Relaxed structures from a DFT study of interstitial F in GaN (P63mc)

They can include metastable forms and reference structures, such as a clean host or a free molecule. Learned potentials proposed many of the starting structures, and made any amorphous part.

A periodic cell (FGa78N78, net moment 1 μB), relaxed in HSE06:
157
Lattice="11.1438 -2.7574 5.1846 -1.592 -8.2721 10.3692 6.3679 -5.5148 -10.3692" pbc="T T T"
N 7.958 -6.433 -8.416
Ga 6.369 -7.347 -7.771
N 6.358 -7.348 -5.818
N 9.542 -7.346 -5.839
N 12.737 -7.345 -5.831
N 4.783 -4.593 -5.828
Ga 6.365 -9.189 -5.183
Ga 4.772 -6.423 -5.182
Ga 7.957 -6.431 -5.184
Ga 11.13 -6.424 -5.217
N 9.53 -9.181 -3.274
N 11.127 -6.416 -3.274
N 6.372 -9.192 -3.229
N 12.733 -9.187 -3.239
N 15.923 -9.183 -3.236
N 4.804 -6.439 -3.229
N 7.973 -6.433 -3.232
N 3.168 -3.695 -3.24
N 6.363 -3.683 -3.227
Ga 11.095 -10.153 -2.717
Ga 12.749 -7.288 -2.714
Ga 4.792 -10.129 -2.592
Ga 7.965 -10.11 -2.591
Ga 14.346 -10.12 -2.64
Ga 6.398 -7.356 -2.588
Ga 9.565 -7.356 -2.597
Ga 15.923 -7.345 -2.601
Ga 4.769 -4.6 -2.587
Ga 7.96 -4.597 -2.589
N 11.09 -10.194 -0.803
N 12.784 -7.262 -0.799
N 6.374 -12.866 -0.641
N 4.783 -10.114 -0.638
N 7.969 -10.108 -0.638
N 14.315 -10.1 -0.646
N 3.225 -7.369 -0.57
N 6.383 -7.353 -0.634
N 9.572 -7.361 -0.644
N 4.776 -4.596 -0.632
N 7.964 -4.6 -0.636
N 11.144 -4.602 -0.629
N 3.185 -1.84 -0.64
Ga 12.673 -9.154 -0.471
Ga 4.785 -11.95 -0.002
Ga 11.141 -11.955 -0.031
Ga 7.964 -11.944 -0.004
Ga 14.317 -11.947 0.002
Ga 3.192 -9.209 0.022
Ga 6.378 -9.195 0.001
Ga 9.591 -9.205 0.012
Ga 11.178 -6.459 0.016
Ga 4.805 -6.427 0.027
Ga 7.984 -6.442 -0.003
Ga 14.334 -6.429 -0.02
Ga 3.194 -3.666 0.027
Ga 6.374 -3.679 -0.002
Ga 9.557 -3.682 0.003
Ga 1.595 -0.915 0
F 11.614 -8.544 0.932
N 9.554 -14.699 1.948
N 11.146 -11.92 1.933
N 7.953 -11.952 1.952
N 14.347 -11.963 1.952
N 4.781 -11.95 1.953
N 3.184 -9.195 1.967
N 6.353 -9.194 1.954
N 9.502 -9.218 1.993
N 1.591 -6.435 1.958
N 4.787 -6.428 1.973
N 7.969 -6.435 1.953
N 11.146 -6.377 1.995
N 3.191 -3.671 1.973
N 6.372 -3.673 1.954
N 9.545 -3.661 1.955
Ga 6.369 -12.87 2.593
Ga 9.554 -12.856 2.577
Ga 12.732 -12.846 2.584
Ga 4.772 -10.113 2.597
Ga 7.931 -10.119 2.61
N 12.821 -9.24 2.557
Ga 3.183 -7.351 2.584
Ga 6.38 -7.358 2.587
Ga 9.562 -7.357 2.594
Ga 1.587 -4.595 2.584
Ga 4.783 -4.59 2.597
Ga 7.965 -4.596 2.586
Ga 11.137 -4.563 2.608
Ga 3.184 -1.829 2.585
Ga 6.37 -1.832 2.582
Ga 14.453 -10.178 2.663
Ga 11.091 -10.123 2.677
Ga 12.724 -7.301 2.68
N 14.336 -15.618 4.532
N 6.368 -12.867 4.548
N 9.551 -12.86 4.532
N 12.735 -12.847 4.535
N 3.178 -7.356 4.534
N 6.377 -7.361 4.537
N 1.581 -4.596 4.536
N 4.775 -4.595 4.549
N 7.963 -4.594 4.544
N 1.597 -10.102 4.55
N 4.773 -10.112 4.551
N 7.945 -10.115 4.564
N 11.109 -10.124 4.627
N 9.555 -7.353 4.556
N 12.733 -7.314 4.629
N 11.141 -4.578 4.561
Ga 12.75 -14.689 5.146
Ga 4.776 -6.452 5.147
Ga 7.959 -11.95 5.19
Ga 11.136 -11.96 5.211
Ga 4.779 -11.948 5.187
Ga 3.183 -9.189 5.183
Ga 6.361 -9.195 5.191
Ga 9.529 -9.187 5.214
Ga 12.734 -9.19 5.182
Ga 1.591 -6.433 5.178
Ga 7.961 -6.437 5.174
Ga 11.129 -6.414 5.211
Ga 3.168 -3.669 5.152
Ga 6.371 -3.673 5.164
Ga 9.552 -3.663 5.177
N 12.77 -14.68 7.086
N 7.958 -11.949 7.144
N 3.179 -9.204 7.137
N 6.364 -9.197 7.144
N 4.772 -6.477 7.086
N 1.597 -6.431 7.133
N 7.956 -6.439 7.132
N 11.14 -11.958 7.158
N 9.541 -9.187 7.163
N 11.131 -6.426 7.159
Ga 9.545 -12.87 7.79
Ga 12.738 -12.864 7.784
Ga 1.587 -10.118 7.772
Ga 4.772 -10.116 7.777
Ga 7.954 -10.114 7.786
Ga 11.142 -10.111 7.777
Ga 0.009 -7.352 7.774
Ga 3.18 -7.365 7.767
Ga 6.363 -7.359 7.767
Ga 9.547 -7.352 7.789
N 4.778 -10.113 9.731
N 7.959 -10.113 9.738
N 11.142 -10.109 9.732
N 3.18 -7.365 9.722
N 6.371 -7.358 9.723
N 9.543 -7.343 9.74
Ga 11.14 -11.949 10.369
Ga 3.184 -9.194 10.362
Ga 6.368 -9.193 10.367
Ga 9.552 -9.19 10.366
N 11.148 -11.943 12.325
N 6.366 -9.174 12.321
N 9.56 -9.197 12.318
Ga 7.96 -10.099 12.95

A periodic cell (FGa78N78, charge +1), relaxed in HSE06:
157
Lattice="11.1438 -2.7574 5.1846 -1.592 -8.2721 10.3692 6.3679 -5.5148 -10.3692" pbc="T T T"
N 7.963 -6.434 -8.416
Ga 6.37 -7.35 -7.784
N 6.352 -7.362 -5.822
N 9.548 -7.348 -5.824
N 12.74 -7.336 -5.838
N 4.773 -4.607 -5.809
Ga 6.345 -9.201 -5.19
Ga 9.544 -9.183 -5.183
Ga 4.756 -6.449 -5.188
Ga 7.95 -6.443 -5.181
Ga 11.141 -6.429 -5.188
N 12.703 -9.163 -3.276
N 15.95 -9.167 -3.274
N 6.347 -9.206 -3.217
N 9.546 -9.186 -3.23
N 4.752 -6.447 -3.218
N 7.943 -6.445 -3.226
N 11.134 -6.428 -3.233
N 3.185 -3.679 -3.228
N 6.366 -3.688 -3.229
Ga 14.326 -10.01 -2.723
Ga 7.967 -10.107 -2.588
Ga 11.138 -10.103 -2.605
Ga 6.356 -7.361 -2.577
Ga 9.545 -7.349 -2.591
Ga 12.722 -7.34 -2.591
Ga 15.924 -7.35 -2.574
Ga 4.78 -4.593 -2.589
Ga 7.957 -4.604 -2.591
Ga 4.896 -10.189 -2.413
Ga 14.321 -11.952 -0.759
N 14.32 -10.047 -0.782
N 6.368 -12.869 -0.638
N 7.967 -10.107 -0.631
N 11.153 -10.111 -0.647
N 6.367 -7.354 -0.621
N 9.552 -7.353 -0.637
N 12.732 -7.355 -0.636
N 4.783 -4.595 -0.632
N 7.963 -4.595 -0.636
N 11.142 -4.595 -0.634
N 3.187 -1.839 -0.641
N 4.814 -10.127 -0.509
N 3.186 -7.314 -0.513
Ga 7.96 -11.949 -0.002
Ga 11.142 -11.946 -0.02
Ga 9.562 -9.19 -0.001
Ga 12.747 -9.198 -0.02
Ga 7.965 -6.431 0.004
Ga 11.141 -6.434 -0.002
Ga 14.326 -6.437 0.003
Ga 3.188 -3.676 -0.002
Ga 6.374 -3.673 -0.002
Ga 1.6 -0.921 -0.002
Ga 4.786 -11.977 0.053
Ga 3.195 -9.186 0.056
Ga 6.402 -9.178 0.056
Ga 4.802 -6.414 0.055
F 14.758 -11.73 1.103
N 9.553 -14.703 1.948
N 11.15 -11.952 1.939
N 12.755 -9.203 1.948
N 4.781 -11.957 1.99
N 7.959 -11.951 1.951
N 3.184 -9.192 1.99
N 6.382 -9.182 1.995
N 9.565 -9.195 1.956
N 1.58 -6.425 1.988
N 4.787 -6.429 1.994
N 7.965 -6.431 1.961
N 11.142 -6.434 1.953
N 3.189 -3.674 1.951
N 6.374 -3.674 1.954
N 9.552 -3.664 1.953
N 14.34 -11.939 2.495
Ga 6.375 -12.875 2.607
Ga 9.543 -12.868 2.588
Ga 4.782 -10.112 2.605
Ga 7.972 -10.118 2.593
Ga 11.156 -10.113 2.589
Ga 9.553 -7.354 2.592
Ga 3.181 -7.348 2.604
Ga 6.38 -7.345 2.619
Ga 12.733 -7.345 2.582
Ga 1.604 -4.584 2.604
Ga 4.777 -4.584 2.593
Ga 7.965 -4.592 2.59
Ga 11.146 -4.591 2.577
Ga 3.185 -1.836 2.591
Ga 6.364 -1.838 2.58
Ga 12.642 -12.921 2.662
Ga 14.318 -9.969 2.766
N 14.333 -15.608 4.541
N 9.559 -12.863 4.542
N 7.962 -10.125 4.538
N 11.161 -10.115 4.54
N 12.744 -7.356 4.534
N 4.765 -4.585 4.538
N 11.153 -4.587 4.524
N 6.368 -12.877 4.556
N 12.739 -12.867 4.592
N 1.59 -10.114 4.556
N 4.77 -10.119 4.553
N 3.173 -7.353 4.552
N 6.369 -7.351 4.574
N 9.554 -7.354 4.555
N 1.585 -4.588 4.556
N 7.961 -4.592 4.554
Ga 11.162 -6.42 5.148
Ga 6.351 -3.659 5.149
Ga 9.57 -3.664 5.149
Ga 12.739 -14.715 5.206
Ga 4.774 -11.958 5.187
Ga 7.96 -11.959 5.188
Ga 11.138 -11.944 5.208
Ga 3.182 -9.193 5.186
Ga 6.368 -9.212 5.161
Ga 9.555 -9.214 5.151
Ga 12.715 -9.169 5.234
Ga 1.585 -6.43 5.186
Ga 4.757 -6.422 5.161
Ga 7.962 -6.431 5.182
N 7.956 -11.957 7.14
N 3.182 -9.192 7.14
N 6.361 -9.226 7.11
N 9.557 -9.234 7.094
N 1.58 -6.429 7.142
N 4.741 -6.42 7.11
N 11.18 -6.417 7.093
N 12.737 -14.713 7.153
N 11.144 -11.955 7.154
N 7.958 -6.434 7.187
Ga 9.638 -7.404 7.645
Ga 6.285 -7.399 7.666
Ga 9.547 -12.869 7.783
Ga 12.735 -12.873 7.793
Ga 1.591 -10.112 7.776
Ga 4.766 -10.125 7.772
Ga 7.96 -10.12 7.765
Ga 11.144 -10.123 7.792
Ga 0 -7.363 7.775
Ga 3.165 -7.354 7.772
N 6.324 -7.377 9.642
N 9.604 -7.392 9.583
N 4.778 -10.109 9.727
N 7.962 -10.104 9.723
N 11.137 -10.111 9.741
N 3.183 -7.351 9.726
Ga 6.371 -9.192 10.348
Ga 11.143 -11.95 10.369
Ga 7.96 -11.945 10.366
Ga 3.184 -9.19 10.363
Ga 9.548 -9.177 10.354
N 11.145 -11.948 12.32
N 6.37 -9.18 12.306
N 9.548 -9.168 12.322
Ga 7.961 -10.099 12.959

A periodic cell (FGa78N78, net moment 1 μB), relaxed in HSE06:
157
Lattice="11.1438 -2.7574 5.1846 -1.592 -8.2721 10.3692 6.3679 -5.5148 -10.3692" pbc="T T T"
N 7.963 -6.434 -8.417
Ga 6.37 -7.349 -7.785
N 6.351 -7.361 -5.823
N 9.548 -7.349 -5.825
N 12.739 -7.336 -5.839
N 4.773 -4.605 -5.812
Ga 6.345 -9.199 -5.191
Ga 9.544 -9.183 -5.184
Ga 4.755 -6.448 -5.19
Ga 7.95 -6.442 -5.182
Ga 11.141 -6.43 -5.189
N 12.702 -9.162 -3.279
N 15.952 -9.165 -3.278
N 6.346 -9.203 -3.221
N 9.545 -9.186 -3.231
N 4.753 -6.444 -3.217
N 7.944 -6.444 -3.227
N 11.135 -6.428 -3.234
N 3.186 -3.679 -3.229
N 6.367 -3.687 -3.23
Ga 14.326 -10.009 -2.73
Ga 7.966 -10.107 -2.59
Ga 11.139 -10.102 -2.606
Ga 6.356 -7.358 -2.579
Ga 9.545 -7.349 -2.593
Ga 12.723 -7.34 -2.592
Ga 15.925 -7.349 -2.577
Ga 4.781 -4.591 -2.589
Ga 7.958 -4.603 -2.592
Ga 4.893 -10.189 -2.426
Ga 14.321 -11.953 -0.764
N 14.322 -10.044 -0.793
N 6.367 -12.869 -0.639
N 7.966 -10.107 -0.633
N 11.153 -10.111 -0.648
N 6.366 -7.354 -0.622
N 9.552 -7.354 -0.638
N 12.732 -7.356 -0.638
N 4.782 -4.595 -0.633
N 7.962 -4.596 -0.638
N 11.142 -4.596 -0.635
N 3.187 -1.839 -0.642
N 4.81 -10.126 -0.518
N 3.186 -7.313 -0.505
Ga 4.785 -11.976 0.049
Ga 7.96 -11.949 -0.003
Ga 11.143 -11.946 -0.021
Ga 9.562 -9.19 -0.002
Ga 12.75 -9.2 -0.022
Ga 7.965 -6.432 0.003
Ga 11.142 -6.435 -0.004
Ga 14.326 -6.438 0.002
Ga 3.188 -3.675 -0.003
Ga 6.374 -3.673 -0.002
Ga 1.599 -0.921 -0.003
Ga 3.194 -9.186 0.056
Ga 6.4 -9.179 0.051
Ga 4.804 -6.412 0.056
F 14.696 -11.644 1.102
N 9.553 -14.703 1.947
N 11.152 -11.951 1.939
N 12.758 -9.206 1.948
N 4.782 -11.955 1.986
N 7.96 -11.951 1.95
N 3.184 -9.192 1.99
N 6.382 -9.183 1.991
N 9.566 -9.195 1.954
N 1.58 -6.424 1.989
N 4.788 -6.429 1.994
N 7.966 -6.431 1.96
N 11.144 -6.435 1.951
N 3.189 -3.673 1.95
N 6.374 -3.674 1.953
N 9.553 -3.666 1.951
N 14.343 -11.946 2.496
Ga 6.375 -12.875 2.604
Ga 9.544 -12.868 2.586
Ga 4.783 -10.112 2.604
Ga 7.972 -10.117 2.591
Ga 11.157 -10.113 2.589
Ga 9.554 -7.354 2.59
Ga 3.181 -7.347 2.604
Ga 6.381 -7.346 2.617
Ga 12.734 -7.347 2.581
Ga 1.604 -4.583 2.604
Ga 4.777 -4.584 2.592
Ga 7.965 -4.593 2.589
Ga 11.147 -4.592 2.575
Ga 3.185 -1.836 2.59
Ga 6.364 -1.838 2.579
Ga 12.642 -12.922 2.661
Ga 14.321 -9.964 2.776
N 14.333 -15.608 4.538
N 9.558 -12.864 4.542
N 7.962 -10.125 4.537
N 11.161 -10.116 4.54
N 12.743 -7.356 4.535
N 4.764 -4.585 4.537
N 11.154 -4.588 4.523
N 6.368 -12.877 4.554
N 12.739 -12.868 4.592
N 1.59 -10.115 4.555
N 4.77 -10.119 4.551
N 3.173 -7.354 4.551
N 6.369 -7.352 4.571
N 9.554 -7.355 4.553
N 1.584 -4.588 4.555
N 7.96 -4.592 4.552
Ga 11.161 -6.421 5.149
Ga 6.351 -3.66 5.147
Ga 9.57 -3.664 5.147
Ga 12.739 -14.716 5.205
Ga 4.774 -11.958 5.186
Ga 7.96 -11.959 5.186
Ga 11.138 -11.945 5.207
Ga 3.182 -9.193 5.185
Ga 6.368 -9.212 5.16
Ga 9.555 -9.213 5.151
Ga 12.713 -9.168 5.236
Ga 1.584 -6.43 5.185
Ga 4.758 -6.423 5.159
Ga 7.963 -6.432 5.18
N 7.957 -11.956 7.138
N 3.183 -9.192 7.139
N 6.362 -9.226 7.108
N 9.558 -9.234 7.095
N 1.58 -6.429 7.14
N 4.741 -6.42 7.108
N 11.179 -6.417 7.095
N 12.737 -14.712 7.152
N 11.145 -11.955 7.152
N 7.959 -6.435 7.186
Ga 9.637 -7.404 7.648
Ga 6.285 -7.399 7.664
Ga 9.547 -12.869 7.782
Ga 12.735 -12.874 7.792
Ga 1.592 -10.112 7.774
Ga 4.766 -10.125 7.771
Ga 7.96 -10.12 7.764
Ga 11.144 -10.124 7.791
Ga 0 -7.363 7.774
Ga 3.165 -7.354 7.771
N 6.322 -7.379 9.64
N 9.601 -7.392 9.593
N 4.778 -10.11 9.725
N 7.961 -10.106 9.721
N 11.136 -10.113 9.74
N 3.183 -7.351 9.725
Ga 6.37 -9.192 10.347
Ga 11.143 -11.951 10.369
Ga 7.96 -11.947 10.364
Ga 3.184 -9.19 10.362
Ga 9.547 -9.18 10.354
N 11.146 -11.949 12.319
N 6.371 -9.181 12.305
N 9.549 -9.173 12.32
Ga 7.961 -10.101 12.957

A periodic cell (FGa78N78, charge +1), relaxed in HSE06:
157
Lattice="11.1438 -2.7574 5.1846 -1.592 -8.2721 10.3692 6.3679 -5.5148 -10.3692" pbc="T T T"
N 7.963 -6.426 -8.422
Ga 6.382 -7.339 -7.77
N 6.364 -7.343 -5.819
N 9.539 -7.34 -5.837
N 12.735 -7.348 -5.817
N 4.767 -4.593 -5.833
Ga 6.36 -9.185 -5.185
Ga 4.772 -6.425 -5.198
Ga 7.954 -6.423 -5.184
Ga 11.123 -6.42 -5.219
N 9.511 -9.173 -3.275
N 15.95 -9.173 -3.266
N 11.11 -6.407 -3.275
N 6.355 -9.184 -3.23
N 12.737 -9.189 -3.185
N 4.766 -6.431 -3.239
N 7.956 -6.428 -3.231
N 3.166 -3.689 -3.229
N 6.356 -3.68 -3.232
Ga 11.056 -10.158 -2.728
Ga 14.408 -10.153 -2.703
Ga 12.737 -7.249 -2.726
Ga 4.774 -10.116 -2.598
Ga 7.943 -10.107 -2.598
Ga 6.374 -7.348 -2.594
Ga 9.547 -7.349 -2.602
Ga 15.924 -7.342 -2.607
Ga 4.77 -4.592 -2.584
Ga 7.953 -4.591 -2.592
N 11.09 -10.145 -0.789
Ga 12.74 -9.192 -0.762
N 12.743 -7.286 -0.786
N 14.37 -10.132 -0.726
N 6.369 -12.863 -0.644
N 4.77 -10.101 -0.644
N 7.961 -10.103 -0.643
N 9.565 -7.36 -0.641
N 3.186 -7.346 -0.591
N 6.367 -7.345 -0.638
N 4.771 -4.589 -0.63
N 7.958 -4.597 -0.638
N 11.137 -4.6 -0.629
N 3.188 -1.834 -0.637
Ga 4.78 -11.941 -0.007
Ga 7.959 -11.943 -0.008
Ga 11.142 -11.931 -0.025
Ga 14.319 -11.946 -0.013
Ga 3.182 -9.195 0.019
Ga 6.367 -9.187 -0.008
Ga 9.568 -9.201 -0.016
Ga 4.787 -6.42 0.024
Ga 7.969 -6.436 -0.003
Ga 11.161 -6.445 -0.011
Ga 14.316 -6.442 -0.014
Ga 6.372 -3.674 0.001
Ga 9.547 -3.678 0.002
Ga 1.594 -0.912 -0.006
Ga 3.208 -3.652 0.052
F 12.319 -8.946 1.1
N 4.779 -11.942 1.947
N 7.959 -11.943 1.948
N 11.143 -11.922 1.944
N 14.321 -11.936 1.943
N 6.366 -9.189 1.945
N 9.557 -14.701 1.95
N 3.186 -9.186 1.964
N 9.568 -9.206 1.957
N 1.587 -6.432 1.986
N 4.781 -6.426 1.971
N 7.975 -6.439 1.954
N 11.167 -6.442 1.959
N 3.193 -3.669 1.99
N 6.372 -3.674 1.958
N 9.548 -3.675 1.955
N 12.719 -9.181 2.494
Ga 6.368 -12.861 2.588
Ga 9.545 -12.867 2.578
Ga 12.728 -12.854 2.588
Ga 4.778 -10.108 2.592
Ga 7.948 -10.106 2.588
Ga 3.185 -7.35 2.598
Ga 6.376 -7.356 2.582
Ga 9.566 -7.361 2.593
Ga 1.586 -4.589 2.599
Ga 4.785 -4.589 2.608
Ga 7.961 -4.598 2.59
Ga 11.139 -4.586 2.584
Ga 3.183 -1.823 2.588
Ga 6.37 -1.835 2.589
Ga 14.419 -10.159 2.664
Ga 11.021 -10.186 2.763
Ga 12.743 -7.208 2.767
N 14.335 -15.614 4.525
N 6.363 -12.861 4.543
N 9.549 -12.855 4.533
N 12.73 -12.847 4.538
N 4.771 -10.111 4.545
N 7.955 -10.105 4.545
N 3.174 -7.358 4.543
N 6.37 -7.362 4.53
N 9.563 -7.358 4.548
N 1.577 -4.595 4.545
N 11.147 -4.593 4.538
N 1.591 -10.115 4.555
N 4.776 -4.593 4.565
N 7.961 -4.594 4.554
N 11.109 -10.127 4.667
N 12.736 -7.311 4.671
Ga 12.752 -14.689 5.145
Ga 11.134 -11.975 5.234
Ga 4.77 -11.946 5.182
Ga 7.954 -11.943 5.183
Ga 3.181 -9.194 5.185
Ga 6.36 -9.196 5.183
Ga 9.52 -9.182 5.234
Ga 12.724 -9.183 5.237
Ga 4.773 -6.454 5.15
Ga 1.587 -6.433 5.183
Ga 7.959 -6.449 5.156
Ga 11.119 -6.409 5.231
Ga 3.161 -3.663 5.15
Ga 6.37 -3.673 5.178
Ga 9.565 -3.66 5.153
N 12.768 -14.676 7.09
N 7.95 -11.942 7.139
N 3.18 -9.198 7.138
N 6.361 -9.195 7.137
N 4.767 -6.474 7.093
N 7.961 -6.465 7.107
N 1.589 -6.431 7.137
N 11.14 -11.962 7.172
N 9.54 -9.191 7.173
N 11.129 -6.423 7.17
Ga 9.533 -12.859 7.788
Ga 12.745 -12.859 7.79
Ga 1.594 -10.103 7.775
Ga 4.772 -10.113 7.777
Ga 7.946 -10.111 7.791
Ga 11.137 -10.115 7.792
Ga -0.002 -7.351 7.773
Ga 3.173 -7.363 7.771
Ga 6.361 -7.359 7.764
Ga 9.549 -7.359 7.797
N 4.776 -10.109 9.731
N 7.952 -10.11 9.741
N 11.138 -10.112 9.741
N 3.185 -7.349 9.727
N 6.363 -7.344 9.722
N 9.543 -7.349 9.742
Ga 11.14 -11.95 10.37
Ga 3.188 -9.184 10.364
Ga 6.362 -9.186 10.367
Ga 9.548 -9.192 10.369
N 11.143 -11.949 12.324
N 6.364 -9.177 12.323
N 9.551 -9.188 12.319
Ga 7.959 -10.103 12.945

A periodic cell (FGa78N78, charge -1), relaxed in HSE06:
157
Lattice="11.1438 -2.7574 5.1846 -1.592 -8.2721 10.3692 6.3679 -5.5148 -10.3692" pbc="T T T"
N 7.961 -6.441 -8.409
Ga 6.365 -7.358 -7.781
N 6.37 -7.358 -5.829
N 9.557 -7.353 -5.83
N 12.744 -7.351 -5.832
N 4.799 -4.596 -5.822
Ga 6.374 -9.193 -5.187
Ga 4.777 -6.437 -5.182
Ga 7.959 -6.436 -5.197
Ga 11.15 -6.433 -5.194
N 9.56 -9.191 -3.251
N 12.743 -9.193 -3.25
N 7.958 -6.426 -3.255
N 6.381 -9.194 -3.232
N 15.917 -9.19 -3.225
N 4.802 -6.439 -3.228
N 11.153 -6.433 -3.25
N 3.189 -3.678 -3.236
N 6.371 -3.676 -3.227
Ga 4.793 -10.118 -2.591
Ga 7.977 -10.104 -2.589
Ga 11.15 -10.127 -2.616
Ga 14.324 -10.109 -2.586
Ga 6.386 -7.354 -2.593
Ga 15.921 -7.352 -2.591
Ga 9.55 -7.345 -2.616
Ga 12.755 -7.347 -2.615
Ga 4.776 -4.601 -2.595
Ga 7.962 -4.599 -2.591
N 11.15 -10.189 -0.705
N 9.493 -7.313 -0.704
N 12.81 -7.316 -0.703
N 6.376 -12.865 -0.636
N 4.784 -10.115 -0.636
N 7.962 -10.112 -0.639
N 14.338 -10.115 -0.638
N 3.204 -7.365 -0.605
N 6.361 -7.356 -0.638
N 4.778 -4.598 -0.637
N 7.955 -4.581 -0.638
N 11.151 -4.591 -0.636
N 3.183 -1.843 -0.637
Ga 11.149 -11.966 -0.017
Ga 4.784 -11.95 0.002
Ga 7.969 -11.942 0.003
Ga 14.334 -11.947 0.002
Ga 3.193 -9.2 0.008
Ga 6.378 -9.194 0.004
Ga 9.577 -9.18 0.007
Ga 12.723 -9.183 0.008
Ga 11.151 -6.456 0.008
Ga 4.784 -6.436 0.01
Ga 7.954 -6.427 -0.015
Ga 14.347 -6.427 -0.013
Ga 3.183 -3.681 -0.004
Ga 6.367 -3.674 -0.002
Ga 9.56 -3.682 0.002
Ga 1.6 -0.913 0.009
F 11.15 -8.273 0.781
N 11.147 -11.949 1.944
N 7.964 -6.433 1.947
N 9.554 -14.707 1.952
N 4.779 -11.953 1.956
N 7.95 -11.967 1.957
N 14.351 -11.967 1.957
N 3.182 -9.195 1.96
N 6.348 -9.198 1.959
N 9.463 -9.244 2.025
N 12.832 -9.247 2.026
N 1.595 -6.436 1.951
N 4.784 -6.434 1.962
N 11.149 -6.328 2.026
N 3.188 -3.679 1.952
N 6.372 -3.675 1.952
N 9.549 -3.654 1.956
Ga 6.366 -12.877 2.594
Ga 9.556 -12.862 2.586
Ga 12.74 -12.856 2.584
Ga 4.768 -10.114 2.597
Ga 7.919 -10.137 2.628
Ga 11.147 -10.096 2.583
Ga 14.378 -10.137 2.626
Ga 3.187 -7.354 2.587
Ga 6.381 -7.359 2.589
Ga 9.569 -7.36 2.584
Ga 12.728 -7.362 2.583
Ga 1.593 -4.598 2.584
Ga 4.782 -4.595 2.589
Ga 7.97 -4.598 2.585
Ga 11.148 -4.542 2.626
Ga 3.189 -1.84 2.589
Ga 6.374 -1.836 2.585
N 14.335 -15.62 4.542
N 6.374 -12.869 4.546
N 9.557 -12.866 4.541
N 12.741 -12.861 4.539
N 1.603 -10.095 4.547
N 3.189 -7.351 4.54
N 6.378 -7.358 4.543
N 1.597 -4.596 4.538
N 4.783 -4.596 4.539
N 7.968 -4.596 4.541
N 4.777 -10.11 4.552
N 7.944 -10.124 4.581
N 11.145 -10.112 4.552
N 9.554 -7.353 4.553
N 12.739 -7.354 4.552
N 11.147 -4.572 4.579
Ga 12.744 -14.698 5.171
Ga 7.964 -11.959 5.196
Ga 4.786 -11.95 5.189
Ga 11.147 -11.947 5.182
Ga 3.188 -9.186 5.186
Ga 6.365 -9.192 5.197
Ga 9.55 -9.195 5.177
Ga 12.741 -9.196 5.174
Ga 1.598 -6.432 5.181
Ga 4.784 -6.439 5.17
Ga 7.967 -6.434 5.183
Ga 11.146 -6.429 5.174
Ga 3.189 -3.678 5.175
Ga 6.376 -3.677 5.174
Ga 9.549 -3.668 5.193
N 12.755 -14.697 7.115
N 7.965 -11.957 7.147
N 11.145 -11.951 7.138
N 3.186 -9.194 7.14
N 6.37 -9.195 7.148
N 9.554 -9.194 7.139
N 4.782 -6.454 7.113
N 1.605 -6.427 7.135
N 7.963 -6.434 7.138
N 11.145 -6.436 7.135
Ga 9.558 -12.878 7.784
Ga 12.735 -12.869 7.778
Ga 1.591 -10.115 7.774
Ga 4.776 -10.112 7.78
Ga 7.965 -10.116 7.777
Ga 11.147 -10.112 7.774
Ga 3.191 -7.354 7.774
Ga 6.373 -7.355 7.777
Ga 9.554 -7.355 7.774
Ga 0.017 -7.342 7.779
N 4.777 -10.109 9.733
N 7.968 -10.114 9.732
N 11.151 -10.109 9.729
N 3.179 -7.368 9.727
N 6.384 -7.369 9.73
N 9.559 -7.356 9.729
Ga 11.146 -11.951 10.373
Ga 3.182 -9.196 10.367
Ga 6.376 -9.197 10.367
Ga 9.559 -9.193 10.367
N 11.158 -11.927 12.328
N 6.37 -9.184 12.321
N 9.564 -9.194 12.322
Ga 7.962 -10.098 12.958
